Relaxed surfaces of Cs2TiMo3O12 (C2)

Miller indices refer to the conventional cell with roughly a = 19.8 Å, b = 7.4 Å, c = 5.0 Å, beta = 105.1°. A slab's termination, or an adsorbate's site, needn't be the most stable one. Unless it was free, the lattice is the bulk crystal's, which may come from another functional.

A (100) slab (4 Cs, 6 Mo, 24 O and 2 Ti atoms), relaxed in r2SCAN:
36
Lattice="5.0298 0 0 0 7.4253 0 0 0 33.002" pbc="T T F"
O 3.379 4.59 8.182
O 2.217 2.13 8.542
Cs 4.649 0.049 8.672
Mo 2.854 3.484 9.382
O 4.225 2.813 10.428
O 1.532 4.199 10.448
O 1.881 7.184 10.531
O 3.994 5.416 10.835
Ti 5.027 4.032 11.7
Mo 2.513 6.142 11.734
O 1.037 5.392 12.612
O 3.141 7.178 12.939
O 0.792 2.798 12.976
O 3.48 4.192 12.967
Mo 2.151 3.479 14.019
O 2.806 2.155 14.891
Cs 0.344 7.423 14.893
O 1.625 4.578 15.239
O 0.962 0.865 17.763
Cs 2.243 3.71 18.109
O 4.811 5.868 18.112
Mo 0.436 7.191 18.983
O 4.137 0.479 20.035
O 1.795 6.51 20.026
O 4.476 3.465 20.063
O 1.55 1.679 20.39
Ti 2.59 0.32 21.302
Mo 0.075 2.429 21.268
O 3.623 1.704 22.167
O 0.706 3.471 22.471
O 1.056 0.487 22.554
O 3.393 6.526 22.574
Mo 4.763 7.196 23.62
Cs 2.969 3.762 24.33
O 0.37 5.843 24.46
O 4.238 0.878 24.82

A (110) slab (4 Cs, 6 Mo, 24 O and 2 Ti atoms), relaxed in r2SCAN with the first 12 atoms held:
36
Lattice="5.0298 0 0 -2.5873 10.2633 0 0 0 29.5867" pbc="T T F"
O 1.043 1.128 12.689
O -0.952 8.635 12.887
Mo 2.515 2.227 13.073
Cs -0.343 5.639 13.112
O 1.883 3.722 13.605
O 3.147 1.481 14.474
O 2.219 6.444 15.112
Cs -2.244 9.997 15.404
O -0.806 4.883 16.41
Mo 2.866 6.104 16.664
O 0.806 2.517 17.328
O -1.635 7.633 17.257
O 2.184 3.699 8.132
Cs 2.542 7.363 8.897
O 4.185 2.136 9.469
Mo 2.86 3.391 9.664
O 3.411 4.941 10.217
O 0.153 8.16 10.421
O -1.847 10.091 10.424
O 1.525 2.702 10.736
Ti -0.01 1.526 11.114
Mo -0.467 9.425 11.442
O 3.467 0.364 11.712
O 3.993 2.807 12.029
O 2.843 0.53 17.299
O 1.514 5.416 17.665
Ti 0.007 4.139 18.083
Mo 2.188 1.777 18.296
O 3.512 3.011 18.628
O -1.049 5.468 18.977
O 1.081 3.824 19.603
O 1.648 0.963 19.701
Cs -0.379 8.279 19.965
Mo 2.542 4.912 20.066
O 1.92 6.441 20.561
O 3.227 4.225 21.441
